Relaxed structures: In0.1875Ga0.8125As0.6875Sb0.3125/In0.125Al0.625Ga0.25As0.625Sb0.375 on InP(001)

Each layer is strained to the substrate's lattice, and an alloy is one quasirandom cell.

A superlattice of the two layers (Al15As34Ga26In7Sb14), relaxed in r2SCAN:
96
Lattice="8.3226 0 0 0 8.3226 0 0 0 35.2984" pbc="T T T"
In 0.1 0.003 0.656
Ga 0.003 4.178 0.733
Ga 4.154 4.242 0.842
Ga 4.047 8.246 0.787
As 2.073 4.18 2.198
As 6.246 4.175 2.191
Sb 6.181 0.003 2.275
As 2.134 8.315 2.296
Ga 2.113 2.108 3.628
Ga 2.084 6.227 3.634
Ga 6.212 2.204 3.71
Ga 6.242 6.133 3.686
As 0.026 2.177 5
As 0.008 6.156 4.997
As 4.156 6.227 5.049
As 4.134 2.099 5.127
Ga 0.072 4.178 6.434
Ga 4.079 4.206 6.457
Ga 4.17 8.273 6.524
In 8.299 8.318 6.497
As 2.071 4.274 7.854
Sb 6.236 4.17 7.963
As 2.156 8.203 7.963
As 6.161 8.296 8.056
In 2.117 2.12 9.328
Ga 2.033 6.19 9.423
Ga 6.189 2.003 9.459
Ga 6.299 6.296 9.538
As 0.037 6.153 10.921
Sb 8.268 2.161 11.006
Sb 4.13 6.233 11.046
Sb 4.196 2.087 11.133
In 0.101 8.209 12.54
Ga 8.318 4.266 12.577
Ga 4.062 8.301 12.646
Ga 4.179 4.187 12.68
As 2.086 4.188 14.02
As 6.25 4.208 14.056
As 2.151 8.311 14.154
Sb 6.179 8.297 14.161
Ga 2.096 2.119 15.461
Ga 6.243 2.213 15.545
Ga 2.134 6.217 15.483
Ga 6.208 6.124 15.602
As 0.045 6.135 16.825
As 4.14 2.118 16.937
As 0.038 2.187 16.854
As 4.134 6.207 16.986
Al 0.119 4.183 18.289
In 0.007 8.298 18.302
Ga 4.158 0.007 18.355
Ga 4.064 4.15 18.374
As 2.053 4.183 19.813
Sb 6.274 4.171 19.82
As 2.152 8.308 19.819
As 6.18 8.304 19.827
Al 2.01 2.076 21.138
Al 2.085 6.254 21.229
Al 6.344 1.959 21.274
Al 6.243 6.352 21.336
As 0.07 2.03 22.672
Sb 4.125 2.056 22.695
As 0.04 6.282 22.689
As 4.129 6.292 22.66
Al 0.035 4.147 24.029
Al 0.135 0.001 24.147
Al 4.142 4.295 24.08
Ga 4.049 8.227 24.208
Sb 6.245 0.034 25.637
Sb 6.239 4.115 25.616
Sb 2.095 4.194 25.702
As 2.082 8.273 25.703
Al 2.189 1.959 27.142
Ga 6.106 2.077 27.254
Al 2.095 6.345 27.266
In 6.247 6.229 27.387
Sb 0.016 2.126 28.648
As 4.104 2.031 28.732
As 0.151 6.21 28.75
As 4.035 6.291 28.818
Ga 4.039 4.151 30.107
Al 0.138 4.261 30.186
Ga 4.12 0.009 30.278
In 0.005 8.259 30.346
Sb 6.215 4.195 31.601
As 2.106 4.183 31.653
As 2.171 8.314 31.829
As 6.126 8.287 31.787
Al 6.304 2.027 33.124
Al 2.022 2.141 33.059
Al 2.129 6.193 33.149
Al 6.168 6.287 33.24
As 0.024 2.194 34.495
As 0.016 6.138 34.485
Sb 4.136 2.103 34.628
As 4.118 6.226 34.659
